Relaxed structures from a DFT study of an O vacancy near the interface of amorphous Al2O3 on amorphous In3GaZn2O8

They can include metastable forms and reference structures, such as a clean host or a free molecule. Learned potentials proposed many of the starting structures, and made any amorphous part.

A reaction's end (Al52Ga10H2In30O157Zn20, charge +2), relaxed in r2SCAN:
271
Lattice="11 0 0 0 11 0 0 0 26.1985" pbc="T T T"
O 0.953 10.48 0.033
In 8.427 3.692 0.148
O 7.628 10.145 0.19
Al 5.859 9.97 0.473
Zn 3.207 0.481 0.643
In 2.391 3.67 0.668
O 5.769 3.027 1.022
O 9.496 5.179 1.029
In 3.559 7.405 1.011
In 8.953 8.938 1.119
Ga 5.76 4.901 1.235
O 3.909 5.207 1.199
O 1.445 7.886 1.194
O 5.26 8.561 1.316
Zn 7.821 0.746 1.381
In 0.257 6.149 1.476
O 8.931 2.311 1.672
Zn 10.887 2.449 1.726
O 3.136 2.095 1.921
O 3.059 10.058 1.864
Zn 1.188 9.843 2.039
O 6.006 0.045 2.105
O 0.963 3.997 2.303
O 9.391 7.476 2.444
Zn 8.515 5.672 2.641
O 0.698 0.848 2.706
In 5.174 1.896 2.742
O 6.581 5.715 2.683
O 8.828 10.508 2.665
O 3.839 7.11 3.125
In 4.359 9.341 3.294
Zn 4.04 5.163 3.43
Ga 2.294 1.496 3.518
Zn 8.722 2.758 3.59
O 0.542 6.522 3.632
O 0.183 9.417 3.693
Ga 10.233 0.03 3.771
O 7.049 1.84 3.862
O 4.804 3.537 3.989
O 9.382 4.496 4.029
O 3.807 0.525 4.131
Ga 10.161 7.729 4.168
In 0.603 4.404 4.34
Zn 2.297 7.116 4.332
O 6.101 8.935 4.296
In 7.237 10.652 4.278
O 9.9 1.585 4.642
In 6.421 6.876 4.585
O 1.74 2.537 4.935
O 2.603 5.248 4.85
O 8.521 7.169 5.056
O 2.988 8.762 5.125
Zn 1.211 9.431 5.404
In 6.251 2.914 5.539
O 8.955 10.196 5.541
O 6.828 5.004 5.654
O 10.854 8.068 5.933
Zn 4.356 0.509 5.997
O 6.419 0.528 6.059
In 8.931 4.978 6.102
O 5.09 6.881 6.231
In 3.017 3.933 6.318
O 0.094 4.83 6.319
In 9.088 1.091 6.537
O 4.47 2.423 6.549
Zn 1.139 1.57 6.58
O 8.045 2.979 6.752
In 8.91 8.411 6.901
O 1.147 10.642 6.859
Zn 0.382 6.546 7.105
In 3.897 8.287 7.07
Zn 5.818 5.464 7.311
O 10.568 2.043 7.531
O 4.294 10.325 7.566
O 9.354 6.398 7.68
O 2.086 2.795 7.808
O 1.797 7.756 7.85
O 7.151 8.732 7.958
O 4.128 4.702 8.089
In 6.413 10.752 8.058
Ga 0.916 9.455 8.223
O 8.343 0.551 8.439
In 3.989 2.5 8.695
O 10.161 9.109 8.771
O 5.926 1.705 8.941
In 7.734 2.792 8.877
O 6.787 4.837 8.912
In 0.327 3.01 9.161
O 4.369 8.024 9.195
Zn 8.61 5.592 9.282
O 9.389 3.845 9.764
Zn 2.258 7.481 9.803
O 1.787 9.63 9.845
In 6.538 8.127 9.887
In 3.926 10.078 9.861
O 3.242 1.041 9.994
In 4.772 5.201 10.057
O 6.056 10.17 10.198
In 9.214 0.095 10.255
Ga 10.134 8.041 10.342
O 10.832 1.324 10.414
O 1.766 3.761 10.436
O 8.476 7.194 10.427
O 0.504 6.892 10.625
Zn 1.483 0.424 10.675
O 4.58 3.244 10.719
O 7.908 1.692 10.931
Zn 5.91 1.67 10.959
O 3.173 6.311 11.057
O 5.993 6.476 11.161
O 9.836 9.504 11.524
Ga 2.95 2.776 11.581
In 9.193 2.964 11.928
In 1.38 5.324 11.895
O 3.711 9.507 11.991
Zn 7.842 6.388 12.169
O 2.078 1.307 12.325
In 4.472 7.456 12.304
O 10.79 4.025 12.527
O 5.268 1.214 12.708
O 7.947 4.551 12.715
O 6.222 8.566 12.692
Zn 5.495 10.335 12.75
O 2.87 4.101 12.861
O 9.997 1.411 13.344
Ga 9.908 8.947 13.301
O 8.682 7.557 13.517
Ga 0.824 1.44 13.623
In 2.435 9.438 13.621
O 0.601 8.348 13.742
O 3.377 7.505 14.004
O 0.919 5.633 14.096
Ga 5.857 1.974 14.247
O 5.606 3.828 14.286
Al 7.39 4.17 14.332
Al 10.961 4.198 14.26
Zn 3.793 4.451 14.401
O 7.667 2.393 14.514
In 7.124 8.547 14.569
O 1.284 10.916 14.552
O 6.335 10.498 14.675
O 0.943 2.846 14.803
O 9.377 9.919 14.815
Al 0.741 7.081 14.982
In 9.146 1.081 15.26
O 9.534 4.409 15.321
O 7.27 5.614 15.443
O 3.072 9.384 15.699
Al 3.634 7.633 15.837
O 4.037 5.758 15.909
O 10.195 7.233 15.885
O 5.624 7.672 15.936
O 5.232 1.568 16.006
Al 8.945 5.971 16.049
Al 1.807 10.5 16.226
Al 6.143 0.068 16.307
O 3.002 3.516 16.35
O 1.92 6.91 16.254
Al 9.749 8.944 16.28
Al 5.739 5.846 16.445
Al 1.247 2.63 16.576
O 8.074 8.432 16.608
Al 2.372 5.205 16.699
O 7.819 0.375 16.84
O 10.411 2.037 16.782
O 2.08 1.1 16.859
O 0.271 9.69 16.916
Al 4.515 2.852 17.037
O 0.653 4.35 17.069
Al 9.771 3.648 17.281
O 5.684 4.187 17.33
O 5.5 9.865 17.416
Al 6.527 8.297 17.46
O 8.87 5.222 17.67
O 8.039 2.904 17.762
O 3.872 7.749 17.842
O 6.602 6.438 18.006
Al 7.254 4.441 18.159
O 2.581 10.212 18.227
Al 4.088 9.393 18.338
Al 7.902 1.271 18.356
O 4.152 1.978 18.541
O 2.549 5.326 18.454
Al 0.811 9.584 18.633
Al 2.489 1.08 18.672
O 1.433 2.59 18.729
Al 2.711 6.986 18.924
Al 1.088 4.403 19.044
O 10.19 3.537 19.174
O 1.3 7.983 19.175
O 6.896 8.643 19.203
O 6.472 0.708 19.287
O 10.153 9.124 19.348
O 0.772 0.239 19.416
O 9.307 0.939 19.39
Al 10.863 1.902 19.443
O 0.044 5.763 19.573
Al 7.232 6.949 19.651
O 7.469 4.581 19.947
Al 9.414 5.039 19.97
O 8.901 6.807 20.049
Al 10.645 7.458 19.959
Al 4.949 1.468 20.055
O 4.548 9.328 20.122
Al 6.396 9.993 20.303
Al 9.499 10.431 20.299
O 3.196 0.769 20.491
O 3.466 6.853 20.516
O 1.872 4.354 20.843
O 6.004 6.455 20.818
O 7.986 10.293 21.117
Al 1.111 0.243 21.208
O 0.529 1.94 21.187
O 5.69 2.748 21.249
Al 6.165 4.731 21.275
Al 4.874 7.777 21.268
O 5.481 0.225 21.418
O 1.991 9.74 21.528
Al 2.983 5.534 21.556
Al 3.729 10.297 21.565
O 0.087 7.46 21.701
O 10.517 10.587 21.715
O 9.703 4.755 21.75
O 6.259 8.747 21.936
Al 1.44 3.137 22.023
O 4.462 4.726 22.06
Al 6.606 1.411 22.209
Al 1.718 8.138 22.375
Al 0.191 5.734 22.476
O 3.737 8.389 22.572
O 8.168 2.168 22.68
O 1.963 6.357 22.711
Al 7.648 9.466 22.662
O 2.934 2.499 22.776
Al 4.556 3.179 22.944
Al 8.637 3.922 22.887
O 6.995 4.684 22.929
O 0.735 4.074 23.281
O 3.773 10.85 23.337
Al 10.623 10.283 23.419
O 9.127 8.98 23.459
O 7.147 10.986 23.521
O 1.071 0.535 23.573
O 5.49 1.746 23.617
Al 2.695 1.107 23.819
O 0.689 8.805 23.884
O 10.434 6.105 24.068
Al 8.36 1.191 24.217
Al 10.143 7.778 24.244
Al 5.352 10.958 24.172
O 5.131 6.659 24.301
Al 4.32 8.15 24.267
Al 5.974 5.215 24.395
O 9.339 3.782 24.481
O 9.873 0.437 24.606
O 4.909 3.781 24.647
Al 0.014 4.376 24.868
O 5.453 9.363 24.892
Al 0.543 1.006 25.325
O 2.903 8.236 25.326
H 7.592 7.797 25.429
O 2.482 1.651 25.465
O 7.456 1.989 25.48
Al 5.691 2.349 25.533
H 7.772 7.12 25.704
Al 1.207 8.744 25.75
O 5.091 0.628 25.868
O 6.863 5.098 25.933
O 10.366 8.212 25.934
O 0.17 2.63 25.955
O 1.203 5.128 25.982

A reaction's end (Al52Ga10H2In30O157Zn20, charge +2), relaxed in HSE06:
271
Lattice="11 0 0 0 11 0 0 0 26.1985" pbc="T T T"
O 7.471 9.306 0.2
O 0.243 10.041 0.222
In 8.273 3.416 0.51
O 5.474 7.155 0.557
Zn 3.527 0.37 0.797
In 2.509 3.761 0.765
Zn 6.616 10.833 0.917
O 9.116 5.161 0.997
Ga 5.682 5.311 1.034
In 3.431 7.481 1.122
O 1.3 7.697 1.118
In 9.307 9.044 1.108
O 6.09 3.31 1.179
O 3.825 5.226 1.431
In 0.022 6.016 1.431
Zn 0.075 2.36 1.664
O 9.221 2.156 1.778
O 3.237 9.672 1.751
O 3.284 2.024 1.971
Zn 1.299 9.69 1.974
O 0.984 3.967 2.286
O 9.46 7.425 2.394
O 5.722 0.1 2.55
O 0.857 0.75 2.591
O 8.785 10.428 2.609
O 6.466 5.712 2.749
In 5.372 2.155 2.766
Zn 8.403 5.697 2.757
O 3.885 7.275 3.158
Ga 10.276 0.048 3.496
Ga 2.329 1.504 3.53
Zn 4.154 5.197 3.452
Zn 8.877 2.673 3.605
O 0.556 6.481 3.604
O 0.204 9.406 3.634
In 4.218 9.44 3.618
O 7.146 1.93 3.95
O 9.416 4.476 4.022
Ga 10.185 7.702 4.129
O 4.745 3.507 4.17
O 6.103 8.923 4.219
In 7.223 10.681 4.236
In 0.635 4.43 4.332
Zn 2.293 7.082 4.316
O 3.427 0.288 4.371
O 10.02 1.419 4.636
In 6.418 6.91 4.615
O 2.66 5.251 4.834
O 1.738 2.58 4.898
O 8.528 7.129 4.998
O 2.906 8.668 5.257
Zn 1.157 9.48 5.393
In 6.29 2.871 5.626
O 8.781 10.153 5.647
O 6.845 4.987 5.685
O 10.82 8.081 5.901
O 6.313 0.502 6.027
Zn 4.292 0.506 6.085
In 8.943 4.963 6.072
In 3.077 3.897 6.256
O 0.089 4.854 6.296
O 5.146 6.926 6.282
In 9.151 1.019 6.526
Zn 1.145 1.583 6.541
O 4.486 2.402 6.606
O 8.094 2.927 6.753
In 8.869 8.39 6.869
O 1.112 10.651 6.877
Zn 0.352 6.568 7.086
In 3.864 8.234 7.137
Zn 5.84 5.455 7.318
O 10.576 2.053 7.497
O 4.308 10.27 7.627
O 9.318 6.399 7.651
O 2.101 2.816 7.769
O 1.762 7.748 7.88
O 7.155 8.747 7.994
In 6.43 10.754 8.029
O 4.14 4.709 8.084
Ga 0.9 9.451 8.222
O 8.346 0.555 8.445
In 3.991 2.526 8.697
O 10.154 9.111 8.784
O 5.939 1.702 8.939
In 7.76 2.773 8.854
O 6.793 4.811 8.929
In 0.336 3.005 9.115
O 4.359 8.003 9.226
Zn 8.6 5.59 9.265
O 9.405 3.84 9.738
Zn 2.224 7.52 9.834
O 1.803 9.639 9.83
In 3.932 10.087 9.839
In 6.519 8.118 9.867
O 3.264 1.052 9.971
In 4.761 5.228 10.04
In 9.231 0.112 10.249
Ga 10.102 8.056 10.342
O 6.04 10.14 10.258
O 10.856 1.314 10.361
O 1.747 3.769 10.403
O 8.458 7.191 10.428
Zn 1.508 0.435 10.638
O 4.569 3.274 10.706
O 0.478 6.925 10.655
Zn 5.924 1.728 10.937
O 7.936 1.71 10.928
O 3.16 6.328 11.062
O 5.959 6.5 11.156
Ga 2.934 2.807 11.546
O 9.805 9.514 11.534
In 1.371 5.343 11.841
In 9.19 3.014 11.891
O 3.7 9.509 11.994
Zn 7.815 6.442 12.183
O 2.099 1.32 12.291
In 4.44 7.472 12.301
O 10.78 4.072 12.479
Zn 5.555 10.31 12.575
O 5.328 1.185 12.67
O 7.933 4.583 12.697
O 2.856 4.134 12.818
O 6.203 8.522 12.753
O 10.031 1.439 13.305
Ga 9.932 8.961 13.309
Ga 0.847 1.45 13.576
O 8.687 7.591 13.552
In 2.49 9.491 13.67
O 0.64 8.424 13.768
O 0.922 5.698 14.04
O 3.391 7.583 14.035
Ga 5.904 1.904 14.221
Al 0.006 4.24 14.191
O 5.586 3.774 14.276
Al 7.337 4.167 14.278
Zn 3.773 4.393 14.382
O 7.692 2.413 14.466
In 7.14 8.615 14.581
O 1.377 10.986 14.58
O 1.008 2.893 14.703
O 6.357 10.543 14.687
O 9.427 9.958 14.818
Al 0.774 7.121 14.967
In 9.17 1.108 15.197
O 9.636 4.441 15.296
O 7.305 5.607 15.409
O 3.077 9.399 15.819
O 4.058 5.787 15.893
O 10.22 7.294 15.867
Al 3.629 7.638 15.853
O 5.273 1.573 15.985
Al 9.007 5.99 15.957
O 5.625 7.703 15.951
Al 6.18 0.086 16.327
O 3.052 3.539 16.25
O 1.93 6.896 16.259
Al 9.771 8.995 16.299
Al 1.811 10.552 16.271
Al 1.274 2.634 16.442
Al 5.762 5.88 16.393
O 8.074 8.516 16.608
O 10.463 2.055 16.659
Al 2.42 5.206 16.7
O 7.873 0.405 16.793
O 2.105 1.16 16.898
Al 4.585 2.914 16.937
O 0.293 9.752 16.955
O 0.745 4.296 17.062
Al 9.861 3.673 17.2
O 5.755 4.229 17.241
Al 6.534 8.299 17.452
O 5.505 9.894 17.464
O 8.118 2.967 17.631
O 8.98 5.272 17.589
O 3.865 7.737 17.937
Al 7.353 4.518 17.992
O 6.663 6.449 17.951
Al 7.976 1.359 18.254
Al 4.033 9.41 18.3
O 2.57 10.312 18.317
O 4.198 2.141 18.454
O 2.589 5.288 18.459
Al 2.596 1.2 18.693
Al 0.816 9.644 18.695
O 1.452 2.559 18.902
Al 1.137 4.356 19.043
Al 2.688 6.935 18.991
O 6.477 0.822 19.079
O 10.234 3.525 19.096
O 1.344 8.034 19.215
O 6.817 8.617 19.212
O 10.123 9.094 19.26
O 9.273 0.952 19.374
Al 10.863 1.885 19.532
O 0.132 5.765 19.517
O 0.647 0.18 19.637
Al 7.252 6.922 19.618
O 7.594 4.666 19.766
Al 9.492 5.04 19.863
Al 10.663 7.461 19.904
Al 5.036 1.679 19.954
O 8.936 6.803 19.987
Al 6.381 10.23 19.992
O 4.588 9.39 20.173
Al 9.459 10.39 20.221
O 3.367 0.938 20.373
O 3.429 6.714 20.601
O 5.952 6.395 20.775
O 5.765 2.978 21.018
O 1.973 4.308 21.005
O 7.873 10.172 20.961
Al 6.418 4.652 21.076
Al 4.778 7.783 21.177
O 5.587 0.43 21.302
O 0.354 1.936 21.303
Al 3.764 10.562 21.445
Al 0.822 0.208 21.493
O 9.8 4.68 21.6
O 0.064 7.508 21.631
O 2.042 9.896 21.601
Al 2.897 5.557 21.836
O 10.265 10.423 21.777
Al 1.287 3.134 22.105
O 6.245 8.556 22.223
Al 6.453 1.747 22.32
Al 1.597 8.217 22.411
Al 0.013 5.83 22.503
O 3.629 8.255 22.545
Al 7.551 9.712 22.613
O 8.078 2.422 22.677
O 7.074 4.892 22.727
O 4.254 4.825 22.919
O 1.765 6.411 22.85
O 2.613 2.336 23.032
Al 8.78 4.264 23.012
H 6.129 7.911 22.976
O 0.603 4.136 23.347
O 3.945 10.924 23.265
O 0.876 0.38 23.447
O 6.968 0.173 23.474
O 8.852 8.942 23.534
Al 10.359 10.055 23.486
O 5.396 2.244 23.707
Al 3.93 3.243 23.698
O 9.621 5.95 23.68
Al 2.524 0.741 23.858
Al 5.792 5.383 23.856
O 0.636 8.825 23.881
O 5.502 7.066 24.128
Al 8.558 1.685 24.242
Al 4.101 8.227 24.218
Al 5.386 0.061 24.359
Al 9.181 7.426 24.448
O 9.732 0.39 24.59
O 9.35 3.421 24.575
O 5.312 9.357 24.89
Al 0.074 3.82 24.984
H 7.697 7.108 25.118
O 2.773 8.089 25.316
Al 0.443 0.58 25.413
O 3.848 3.203 25.438
O 6.116 4.589 25.365
O 2.274 0.489 25.534
O 7.393 1.981 25.523
Al 6.399 8.108 25.637
Al 0.948 8.411 25.64
Al 5.669 2.677 25.655
O 10.207 7.738 25.811
O 0.43 2.301 25.873
O 5.204 0.83 25.961
O 0.955 4.937 26.008

A reaction's end (Al52Ga10H2In30O157Zn20, charge +2), relaxed in HSE06:
271
Lattice="11 0 0 0 11 0 0 0 26.1985" pbc="T T T"
O 7.479 9.269 0.13
O 0.27 10.058 0.197
In 8.269 3.459 0.512
O 5.458 7.194 0.657
Zn 3.566 0.375 0.818
In 2.495 3.77 0.761
Zn 6.685 10.854 0.907
O 9.067 5.229 0.989
In 9.315 9.023 1.045
Ga 5.664 5.319 1.068
O 6.084 3.336 1.197
In 3.418 7.49 1.157
O 1.312 7.723 1.154
O 3.804 5.241 1.445
In 0.016 6.032 1.424
Zn 0.069 2.38 1.667
O 9.214 2.199 1.776
O 3.234 9.68 1.768
O 3.275 2.041 1.98
Zn 1.301 9.733 2
O 0.964 3.998 2.277
O 9.468 7.443 2.371
O 5.74 0.101 2.524
O 8.769 10.438 2.523
O 0.843 0.762 2.583
In 5.364 2.155 2.765
O 6.464 5.718 2.768
Zn 8.399 5.726 2.795
O 3.871 7.273 3.193
Ga 10.238 0.055 3.463
Ga 2.319 1.517 3.534
Zn 4.127 5.197 3.472
Zn 8.855 2.688 3.608
O 0.542 6.492 3.604
O 0.18 9.427 3.634
In 4.2 9.438 3.642
O 7.132 1.933 3.952
O 9.408 4.484 4.025
Ga 10.175 7.718 4.119
O 4.739 3.511 4.167
O 6.088 8.932 4.229
In 7.201 10.692 4.231
In 0.623 4.44 4.334
Zn 2.273 7.088 4.342
O 3.431 0.304 4.363
O 9.993 1.417 4.614
In 6.394 6.915 4.623
O 2.64 5.253 4.848
O 1.717 2.587 4.898
O 8.515 7.134 4.965
O 2.876 8.688 5.265
Zn 1.124 9.498 5.401
In 6.27 2.879 5.63
O 8.769 10.158 5.615
O 6.835 4.997 5.691
O 10.8 8.087 5.896
O 6.297 0.51 6.026
Zn 4.277 0.517 6.092
In 8.932 4.952 6.082
In 3.05 3.915 6.286
O 0.081 4.864 6.297
O 5.108 6.919 6.277
In 9.144 1.022 6.518
Zn 1.13 1.593 6.548
O 4.463 2.413 6.607
O 8.078 2.929 6.746
In 8.855 8.394 6.854
O 1.077 10.663 6.887
Zn 0.334 6.578 7.091
In 3.848 8.243 7.144
Zn 5.824 5.462 7.323
O 10.554 2.091 7.477
O 9.3 6.402 7.641
O 4.291 10.274 7.622
O 2.087 2.811 7.784
O 1.748 7.756 7.88
O 7.138 8.736 7.966
In 6.419 10.752 8.026
O 4.124 4.713 8.09
Ga 0.891 9.461 8.236
O 8.342 0.553 8.431
In 3.983 2.522 8.706
O 10.143 9.112 8.782
O 5.934 1.708 8.933
In 7.753 2.774 8.854
O 6.783 4.812 8.924
In 0.321 3.005 9.125
O 4.353 8.007 9.226
Zn 8.59 5.591 9.263
O 9.392 3.842 9.74
Zn 2.215 7.519 9.836
O 1.8 9.636 9.839
In 6.518 8.123 9.857
In 3.937 10.083 9.854
O 3.265 1.042 9.971
In 4.751 5.223 10.049
In 9.218 0.108 10.243
O 6.053 10.148 10.212
O 10.854 1.298 10.337
Ga 10.095 8.058 10.343
O 1.738 3.774 10.409
O 8.451 7.194 10.42
Zn 1.51 0.438 10.644
O 4.56 3.268 10.709
O 0.468 6.922 10.65
Zn 5.914 1.693 10.932
O 7.931 1.708 10.922
O 3.154 6.33 11.059
O 5.958 6.501 11.146
O 9.797 9.516 11.53
Ga 2.926 2.821 11.559
In 9.173 3.011 11.905
In 1.361 5.348 11.851
O 3.711 9.518 12.003
Zn 7.809 6.448 12.178
O 2.085 1.337 12.291
In 4.446 7.473 12.297
O 10.774 4.059 12.482
O 5.322 1.197 12.679
O 7.936 4.593 12.702
O 6.207 8.523 12.747
Zn 5.534 10.316 12.688
O 2.859 4.15 12.826
O 10.021 1.442 13.315
Ga 9.921 8.966 13.306
O 8.687 7.589 13.546
Ga 0.839 1.453 13.587
In 2.473 9.476 13.658
O 0.627 8.415 13.757
O 0.9 5.697 14.034
O 3.388 7.555 14.021
Ga 5.892 1.952 14.216
Al 10.99 4.237 14.197
O 5.595 3.812 14.268
Al 7.353 4.185 14.291
Zn 3.78 4.427 14.385
O 7.688 2.425 14.469
In 7.138 8.586 14.589
O 1.367 10.982 14.571
O 1.004 2.9 14.71
O 6.362 10.524 14.671
O 9.419 9.956 14.818
Al 0.768 7.12 14.963
In 9.157 1.105 15.209
O 9.614 4.436 15.303
O 7.307 5.613 15.429
Al 3.638 7.648 15.845
O 3.084 9.401 15.754
O 4.062 5.791 15.901
O 10.22 7.283 15.872
O 5.639 7.695 15.949
O 5.264 1.577 15.968
Al 9.003 5.989 15.983
O 1.933 6.906 16.244
Al 6.17 0.084 16.306
O 3.049 3.547 16.266
Al 9.774 8.988 16.291
Al 1.835 10.55 16.26
Al 5.763 5.884 16.415
Al 1.276 2.649 16.452
O 8.085 8.5 16.619
O 10.461 2.06 16.662
Al 2.427 5.224 16.698
O 7.853 0.411 16.795
O 2.095 1.165 16.888
O 0.305 9.731 16.929
Al 4.571 2.899 16.953
O 0.737 4.322 17.054
Al 9.833 3.653 17.204
O 5.742 4.222 17.255
O 5.507 9.879 17.412
Al 6.54 8.318 17.467
O 8.967 5.254 17.61
O 8.096 2.941 17.677
O 3.875 7.754 17.909
Al 7.333 4.498 18.018
O 6.653 6.451 17.973
O 2.588 10.287 18.237
Al 7.939 1.317 18.296
Al 4.073 9.423 18.316
O 4.201 2.089 18.458
O 2.587 5.315 18.458
Al 2.563 1.172 18.693
Al 0.844 9.627 18.653
O 1.469 2.594 18.868
Al 1.126 4.378 18.993
Al 2.735 6.957 18.998
O 10.241 3.533 19.084
O 6.481 0.747 19.165
O 1.36 8.029 19.23
O 6.822 8.627 19.234
O 9.325 0.946 19.338
O 10.155 9.115 19.263
O 0.757 0.217 19.538
Al 10.887 1.899 19.492
O 0.136 5.764 19.553
Al 7.247 6.934 19.638
O 7.593 4.668 19.785
Al 9.479 5.043 19.839
Al 10.666 7.47 19.899
Al 5.045 1.649 19.961
O 8.943 6.812 19.972
O 4.514 9.426 20.131
Al 6.366 10.111 20.24
Al 9.464 10.406 20.214
O 3.314 0.94 20.401
O 3.49 6.74 20.597
O 5.991 6.408 20.834
O 5.76 2.995 21.032
O 2.019 4.325 21.026
O 7.952 10.289 21.037
Al 6.431 4.665 21.109
Al 4.847 7.83 21.241
O 0.429 1.918 21.27
Al 0.938 0.203 21.367
O 5.537 0.478 21.36
Al 3.798 10.572 21.459
O 9.792 4.647 21.574
O 0.053 7.499 21.638
O 2.076 9.861 21.617
O 10.387 10.454 21.701
Al 2.964 5.58 21.823
O 6.128 8.882 21.945
Al 1.354 3.111 22.084
Al 6.446 1.769 22.327
Al 0.08 5.725 22.398
Al 1.632 8.178 22.364
O 3.609 8.188 22.577
Al 7.496 9.698 22.633
O 8.072 2.447 22.682
O 7.103 4.921 22.762
O 1.772 6.384 22.811
Al 8.792 4.277 23.004
O 4.3 4.881 22.951
O 2.652 2.344 23.055
O 0.612 4.087 23.316
O 3.935 10.911 23.291
Al 10.378 10.223 23.419
O 6.978 0.195 23.523
O 0.911 0.328 23.503
O 8.9 9.018 23.489
O 9.761 6.004 23.628
O 5.401 2.255 23.733
Al 3.957 3.286 23.712
Al 2.548 0.76 23.891
Al 5.835 5.469 23.883
O 0.479 8.72 23.853
Al 9.894 7.659 24.064
Al 8.525 1.711 24.245
Al 4.13 8.268 24.214
O 5.61 7.153 24.253
Al 5.381 0.113 24.374
O 9.745 0.467 24.583
O 9.339 3.477 24.58
Al 0.074 3.85 24.963
O 5.226 9.437 24.982
H 7.799 6.749 25.282
O 2.76 8.125 25.295
Al 0.466 0.618 25.427
O 3.853 3.241 25.45
O 6.113 4.629 25.388
O 7.396 2.014 25.548
O 2.297 0.548 25.573
Al 5.668 2.709 25.677
Al 6.267 8.173 25.691
Al 0.989 8.443 25.696
O 10.261 7.725 25.787
O 0.433 2.341 25.875
H 8.149 6.481 25.908
O 5.223 0.873 25.989
O 0.948 4.967 25.994
